Relaxed structures from a DFT study of N on O's site in amorphous InGaZnO4 of low density (5.24 g/cm³)

They can include metastable forms and reference structures, such as a clean host or a free molecule. Learned potentials proposed many of the starting structures, and made any amorphous part.

A periodic cell (Ga24In24NO95Zn24, charge -1), relaxed in HSE06:
168
Lattice="13.1051 0 0 0 13.1051 0 0 0 13.1051" pbc="T T T"
O 5.682 12.635 0.009
Zn 4.932 1.802 0.105
Ga 9.656 7.694 0.132
O 0.246 10.401 0.191
O 5.141 4.056 0.31
Zn 10.799 4.697 0.303
O 1.415 5.555 0.307
O 11.391 8.211 0.289
O 9.334 5.936 0.516
O 5.576 9.448 0.542
Zn 7.481 10.068 0.482
Ga 4.632 11.1 0.537
In 2.55 7.222 0.61
Zn 12.37 11.978 0.646
O 3.151 1.268 0.694
O 2.814 11.352 0.87
O 10.727 12.897 0.962
O 6.603 6.581 1.175
O 8.684 8.767 1.247
O 7.96 11.795 1.232
O 6.253 1.929 1.534
Ga 0.518 4.438 1.516
O 0.38 2.443 1.568
O 10.32 3.357 1.74
In 1.561 0.564 1.752
O 12.061 5.561 1.873
Ga 8.109 5.902 1.885
Zn 5.495 7.982 1.855
Ga 5.652 3.633 2
In 12.481 7.599 1.996
O 1.265 8.293 1.977
Zn 1.398 10.312 2.017
Ga 9.417 12.503 2.15
In 6.431 13.025 2.143
O 3.764 7.068 2.293
O 7.345 4.277 2.433
O 5.05 11.465 2.447
Zn 11.794 2.141 2.462
In 8.57 2.611 2.546
O 0.25 12.03 2.48
Zn 9.8 9.257 2.674
O 8.276 0.677 2.931
O 1.362 4.895 3.156
O 10.064 11.184 3.337
O 4.476 3.811 3.368
In 10.783 4.807 3.424
Zn 3.258 5.387 3.4
O 9.123 6.215 3.382
O 11.32 8.424 3.452
O 2.434 0.544 3.602
O 10.959 0.874 3.584
O 2.551 10.218 3.632
O 5.581 8.579 3.792
In 3.337 8.381 3.927
In 3.643 12.037 3.945
Zn 5.881 10.424 3.999
O 5.32 0.569 4.052
O 12.168 3.337 4.1
In 12.072 12.309 4.077
O 7.327 11.6 4.206
O 9.225 3.493 4.342
O 8.709 8.906 4.471
Ga 0.527 4.262 4.703
Zn 8.126 5.035 4.736
Ga 8.871 10.763 4.723
In 4.565 2.359 4.899
O 11.692 5.92 4.972
O 3.326 6.632 4.953
Zn 7.017 7.944 4.979
Zn 10.574 2.045 5.1
In 10.332 7.535 5.112
Ga 1.709 1.221 5.161
O 1.921 3.041 5.197
In 7.033 0.294 5.302
O 6.635 6.05 5.394
O 0.219 0.316 5.509
O 4.49 10.876 5.454
O 8.937 0.825 5.882
O 6.538 2.345 5.929
O 11.447 11.692 5.881
Zn 4.722 5.894 6.008
O 3.281 0.957 6.124
O 9.305 5.952 6.229
O 4.207 3.938 6.314
O 0.527 4.674 6.538
O 8.801 11.029 6.501
In 11.21 4.911 6.776
N 10.518 2.954 6.855
Ga 2.354 3.948 6.91
O 10.47 8.661 6.947
Zn 9.925 12.572 6.852
O 7.36 8.347 6.994
O 6.191 12.56 7.033
In 8.433 2.58 7.05
Ga 12.713 12.53 7.108
Ga 4.769 11.401 7.156
In 7.607 6.231 7.403
Ga 8.825 9.434 7.397
Zn 5.621 3.335 7.479
O 2.68 5.541 7.81
O 5.395 6.52 7.842
Ga 2.745 0.835 7.902
O 7.313 4.195 8.011
O 13.04 10.902 7.954
O 11.248 0.238 8.059
Zn 0.697 6.027 8.118
In 12.202 9.067 8.064
O 1.058 0.15 8.19
O 0.817 7.974 8.233
O 2.246 2.65 8.326
O 11.745 6.176 8.284
Zn 5.581 8.36 8.266
O 3.744 12.429 8.347
Ga 11.108 2.025 8.38
O 5.182 10.168 8.447
Ga 6.2 0.403 8.571
O 7.866 1.136 8.563
O 5.009 1.826 8.606
Ga 3.992 5.904 9
O 8.473 10.084 9.058
O 12.354 2.972 9.294
O 8.557 6.519 9.317
Zn 1.05 11.677 9.355
O 9.745 2.616 9.637
Ga 1.012 3.178 9.634
O 4.906 4.489 9.752
O 3.618 7.525 9.812
Zn 6.686 10.445 9.754
O 1.126 4.997 9.928
In 10.637 6.757 9.898
O 11.125 8.837 9.918
Zn 7.065 4.592 9.955
In 1.653 8.13 10.119
O 6.127 12.443 10.124
Ga 5.085 2.732 10.236
Zn 4.168 11.889 10.183
Ga 8.306 1.723 10.26
O 6.292 8.46 10.28
O 0.848 10.068 10.498
O 6.899 2.809 10.745
Ga 7.633 7.312 10.716
Zn 11.072 3.36 10.82
In 9.521 10.119 10.773
O 2.316 12.351 10.803
O 0.029 7.448 11.228
O 1.139 2.432 11.324
O 11.062 5.273 11.289
O 4.303 1.649 11.39
O 8.485 0.418 11.548
O 6.945 5.801 11.47
O 9.097 8.088 11.526
In 4.588 8.546 11.55
O 4.268 10.62 11.647
In 0.171 5.463 11.673
O 7.638 10.698 11.666
O 10.957 11.159 11.721
In 12.31 9.358 11.791
In 2.413 0.952 11.908
O 11.254 1.75 11.941
Ga 7.026 12.436 11.858
Zn 10.354 0.034 12.159
O 2.496 8.615 12.161
In 2.034 10.703 12.157
O 4.376 6.815 12.623
Ga 12.891 2.076 12.672
O 12.561 3.942 12.938
Ga 5.74 5.669 12.866
O 0.518 0.341 13.012
